Relaxed point defects in InP (F-43m)

Each is one defect in a periodic cell, named by the atoms that it adds and removes. Nearby atoms may have rearranged, and its site needn't be the most stable one. Unless it was free, the lattice is the bulk crystal's, which may come from another functional.

Li in place of one In atom (In26LiP27, charge -2), loosely relaxed in r2SCAN:
54
Lattice="-8.8602 0 8.8602 0 8.8602 8.8602 -8.8602 8.8602 0" pbc="T T T"
In -5.915 2.972 2.945
P -4.431 4.445 4.431
P -7.391 7.388 4.409
P -10.345 10.345 4.42
In -2.947 2.971 5.912
In -5.914 5.937 5.907
In -8.864 8.868 5.89
P -7.377 4.429 7.377
P -10.338 7.382 7.381
P -4.413 7.385 7.388
P -13.298 10.345 7.375
P -7.384 10.338 7.384
P -10.334 13.313 7.385
In -8.861 5.898 8.859
In -11.829 8.869 8.856
In -5.892 8.867 8.863
In -14.82 11.772 8.903
In -8.861 11.836 8.86
In -11.784 14.808 8.921
Li -8.849 17.634 8.873
P -16.349 10.261 10.229
P -10.343 4.43 10.345
P -13.308 7.389 10.332
P -7.38 7.38 10.341
P -10.336 10.337 10.339
P -4.422 10.342 10.346
P -13.3 13.273 10.325
P -7.385 13.315 10.335
P -10.293 16.313 10.284
In -11.813 5.937 11.81
In -14.826 8.934 11.754
In -8.857 8.868 11.83
In -17.676 11.773 11.76
In -11.827 11.822 11.83
In -14.76 14.754 11.821
In -8.928 14.81 11.778
In -11.783 17.679 11.781
P -10.331 7.385 13.309
P -13.287 10.309 13.294
P -7.373 10.344 13.3
P -16.256 13.275 13.283
P -10.32 13.271 13.305
P -13.289 16.246 13.291
In -11.752 8.929 14.83
In -14.752 11.822 14.754
In -8.906 11.764 14.827
In -17.658 14.811 14.8
In -11.82 14.753 14.759
In -14.797 17.679 14.797
P -13.275 13.271 16.26
P -16.291 16.312 16.292
P -10.222 10.244 16.363
In -11.756 11.765 17.677
In -14.798 14.809 17.655

Li in place of one In atom (In26LiP27), loosely relaxed in r2SCAN:
54
Lattice="-8.8602 0 8.8602 0 8.8602 8.8602 -8.8602 8.8602 0" pbc="T T T"
In -2.7 2.86 0.163
In -6.321 8.846 2.542
In -5.878 2.928 2.985
P -7.495 7.394 4.325
P -4.439 4.495 4.42
P -10.365 10.386 4.398
In -3.367 8.646 5.495
In -5.913 6.043 5.818
In -2.963 3.007 5.893
In -8.909 8.89 5.858
In -5.925 11.785 5.877
In -8.704 2.855 6.164
P -7.341 4.639 7.354
P -10.37 7.406 7.352
P -4.414 7.43 7.413
P -7.405 10.321 7.36
P -13.318 10.384 7.351
P -10.338 13.305 7.383
P -9.422 1.508 8.309
In -5.897 3.102 8.765
In -11.862 8.891 8.813
In -8.872 11.81 8.849
In -5.838 14.57 8.769
In -8.844 6.051 8.875
In -5.894 8.948 8.878
In -11.752 14.798 8.911
Li -8.721 17.061 8.997
P -16.683 10.655 9.891
P -13.397 7.398 10.224
P -10.36 10.322 10.316
P -13.296 13.308 10.338
P -10.367 4.642 10.38
P -7.343 7.457 10.378
P -4.356 10.302 10.396
P -7.369 13.213 10.353
P -10.296 16.143 10.448
In -8.949 3.105 11.818
In -11.905 6.046 11.805
In -8.843 8.947 11.827
In -11.844 11.785 11.796
In -14.749 14.798 11.831
In -11.77 17.619 11.843
In -8.952 14.57 11.886
P -13.583 10.3 12.997
P -10.31 7.431 13.307
P -16.242 13.311 13.286
P -13.231 16.171 13.348
P -7.327 10.302 13.367
P -10.317 13.034 13.45
In -11.779 14.647 14.802
In -17.672 14.797 14.827
In -14.736 17.618 14.808
P -13.132 13.036 16.265
P -16.132 16.141 16.282
